Relaxed structures from a DFT study of gaseous Rh(CO)3; name: tricarbonylrhodium

They can include metastable forms and fragments. An ion may have rearranged or come apart. Learned potentials proposed many of the starting structures.

The neutral form of Rh(CO)3 (3 C, 3 O and 1 Rh atoms, doublet), relaxed in ωB97X-D3(BJ):
7
pbc="F F F"
Rh 0.224 0.222 -0.446
C 0.815 -1.436 -1.294
O 1.11 -2.459 -1.687
C -0.15 2.092 -0.019
O -0.422 3.136 0.334
C -0.554 -0.546 1.093
O -1.023 -1.009 2.019

The cation of Rh(CO)3 (3 C, 3 O and 1 Rh atoms, charge +1, singlet), relaxed in ωB97X-D3(BJ):
7
pbc="F F F"
Rh 0.304 0.314 -0.572
C 0.817 -1.487 -1.242
O 1.1 -2.504 -1.609
C -0.242 2.082 0.154
O -0.555 3.071 0.571
C -0.475 -0.493 0.902
O -0.948 -0.983 1.796

The anion of Rh(CO)3 (3 C, 3 O and 1 Rh atoms, charge -1, singlet), relaxed in ωB97X-D3(BJ):
7
pbc="F F F"
Rh 0 -0.001 0.001
C 0.813 -1.012 -1.378
O 1.309 -1.63 -2.223
C 0.031 1.89 -0.072
O 0.05 3.047 -0.117
C -0.843 -0.879 1.451
O -1.36 -1.415 2.337
